Relaxed crystal structures

LiSrTa2O6(OH) (Ama2), relaxed in r2SCAN:
{"group": "Ama2", "cell": {"a": 5.565, "b": 5.533, "c": 18.699}, "sites": [["Li", "4a", 0, 0, 0], ["Sr", "4b", 0.25, 0.2482, 0.2437], ["Ta", "4b", 0.25, 0.2488, 0.6314], ["Ta", "4b", 0.25, 0.248, 0.8587], ["O", "4a", 0, 0, 0.1239], ["O", "4a", 0, 0, 0.346], ["O", "4a", 0, 0, 0.6432], ["O", "4a", 0, 0, 0.8327], ["O", "4b", 0.25, 0.207, 0.9544], ["O", "4b", 0.25, 0.231, 0.5239], ["O", "4b", 0.25, 0.2858, 0.7352], ["H", "4b", 0.25, 0.0775, 0.4989]]}

CsBiTa2O7 (Pmc21), relaxed in r2SCAN:
{"group": "Pmc2_1", "cell": {"a": 11.607, "b": 5.411, "c": 5.482}, "sites": [["Cs", "2b", 0.5, 0.2561, 0.98], ["Bi", "2a", 0, 0.2766, 0.9213], ["Ta", "4c", 0.205, 0.2452, 0.4882], ["O", "2a", 0, 0.3188, 0.5213], ["O", "4c", 0.3576, 0.225, 0.482], ["O", "4c", 0.1581, 0.9668, 0.7141], ["O", "4c", 0.1808, 0.4477, 0.7998]]}

BaPbBiTaO6 (R3), relaxed in r2SCAN:
{"group": "R3", "cell": {"a": 6.128, "c": 14.486}, "sites": [["Ba", "3a", 0, 0, 0.265], ["Pb", "3a", 0, 0, 0.7887], ["Bi", "3a", 0, 0, 0.5149], ["Ta", "3a", 0, 0, 0.0135], ["O", "9b", 0.0928, 0.3047, 0.0809], ["O", "9b", -0.0822, -0.2856, -0.0827]]}

BaPbLuTaO6 (R3), relaxed in r2SCAN:
{"group": "R3", "cell": {"a": 5.951, "c": 14.404}, "sites": [["Ba", "3a", 0, 0, 0.26], ["Pb", "3a", 0, 0, 0.7845], ["Lu", "3a", 0, 0, 0.5073], ["Ta", "3a", 0, 0, 0.0092], ["O", "9b", 0.1304, 0.3183, 0.0801], ["O", "9b", -0.1225, -0.3016, -0.0846]]}

LiBi2TaO6 (R3), relaxed in r2SCAN:
{"group": "R3", "cell": {"a": 5.69, "c": 14.285}, "sites": [["Bi", "3a", 0, 0, 0.295], ["Bi", "3a", 0, 0, 0.7997], ["Li", "3a", 0, 0, 0.5245], ["Ta", "3a", 0, 0, 0.0135], ["O", "9b", 0.0931, 0.3348, 0.0754], ["O", "9b", -0.052, -0.2923, -0.0864]]}

K2Bi2Ta2WO12 (Aea2), relaxed in r2SCAN:
{"group": "Aea2", "cell": {"a": 5.543, "b": 33.146, "c": 5.566}, "sites": [["W", "4a", 0, 0, -0.0234], ["Ta", "8b", -0.0016, 0.1258, 0.0054], ["K", "8b", 0.4989, 0.0633, 0.0026], ["Bi", "8b", 0.5098, 0.2123, -0.0913], ["O", "8b", 0.2518, -0.0004, 0.2589], ["O", "8b", 0.0035, 0.0559, 0.0144], ["O", "8b", -0.2504, 0.1182, 0.2613], ["O", "8b", 0.2486, 0.1204, 0.2624], ["O", "8b", -0.0174, 0.1819, 0.0209], ["O", "8b", 0.7441, 0.2502, 0.205]]}

K2Bi2Ta2WO12 (Pc), no spin, relaxed in r2SCAN:
{"group": "Pc", "cell": {"a": 16.594, "b": 5.577, "c": 5.608, "beta": 99.78}, "sites": [["W", "2a", 0.2512, 0.7498, 0.0917], ["Ta", "2a", 0.002, 0.7498, 0.0103], ["Ta", "2a", 0.7535, 0.7511, 0.8754], ["K", "2a", 0.1268, 0.2496, 0.0629], ["K", "2a", 0.8793, 0.2503, 0.9478], ["Bi", "2a", 0.4301, 0.2571, 0.1254], ["Bi", "2a", 0.5825, 0.2409, 0.6873], ["O", "2a", 0.0105, 0.0007, 0.2656], ["O", "2a", 0.0121, 0.4989, 0.2661], ["O", "2a", 0.1368, 0.7543, 0.0854], ["O", "2a", 0.8875, 0.7462, 0.9556], ["O", "2a", 0.2482, 0.4947, 0.3796], ["O", "2a", 0.2521, 1.0028, 0.3839], ["O", "2a", 0.7647, -0.0008, 0.1448], ["O", "2a", 0.7604, 0.5021, 0.1432], ["O", "2a", 0.3617, 0.7381, 0.2131], ["O", "2a", 0.6381, 0.7663, 0.8415], ["O", "2a", 0.5031, 0.4931, 0.4589], ["O", "2a", 0.5024, 0.0036, 0.9574]]}

K2Bi2Ta2WO12 (Pc), relaxed in r2SCAN:
{"group": "Pc", "cell": {"a": 16.593, "b": 5.577, "c": 5.609, "beta": 99.78}, "sites": [["W", "2a", 0.2512, 0.7498, 0.0918], ["Ta", "2a", 0.002, 0.7498, 0.0103], ["Ta", "2a", 0.7535, 0.751, 0.8751], ["K", "2a", 0.1268, 0.2497, 0.0629], ["K", "2a", 0.8793, 0.2503, 0.9478], ["Bi", "2a", 0.4302, 0.2559, 0.1252], ["Bi", "2a", 0.5826, 0.2421, 0.6869], ["O", "2a", 0.0106, 0.0007, 0.2657], ["O", "2a", 0.0119, 0.499, 0.266], ["O", "2a", 0.1368, 0.7532, 0.0854], ["O", "2a", 0.8875, 0.7466, 0.9555], ["O", "2a", 0.2486, 0.495, 0.3801], ["O", "2a", 0.2516, 0.0029, 0.3836], ["O", "2a", 0.7645, -0.001, 0.1448], ["O", "2a", 0.7606, 0.5021, 0.1434], ["O", "2a", 0.3617, 0.7409, 0.2131], ["O", "2a", 0.6381, 0.7648, 0.8414], ["O", "2a", 0.5031, 0.4939, 0.4587], ["O", "2a", 0.5024, 0.0028, 0.9574]]}

K2Bi2Ta2WO12 (R-3), relaxed in r2SCAN:
{"group": "R-3", "cell": {"a": 5.591, "c": 26.858}, "sites": [["W", "3a", 0, 0, 0], ["Ta", "6c", 0, 0, 0.4204], ["K", "6c", 0, 0, 0.2899], ["Bi", "6c", 0, 0, 0.1515], ["O", "18f", 0.1416, 0.3268, 0.0408], ["O", "18f", 0.5672, -0.0004, 0.1245]]}
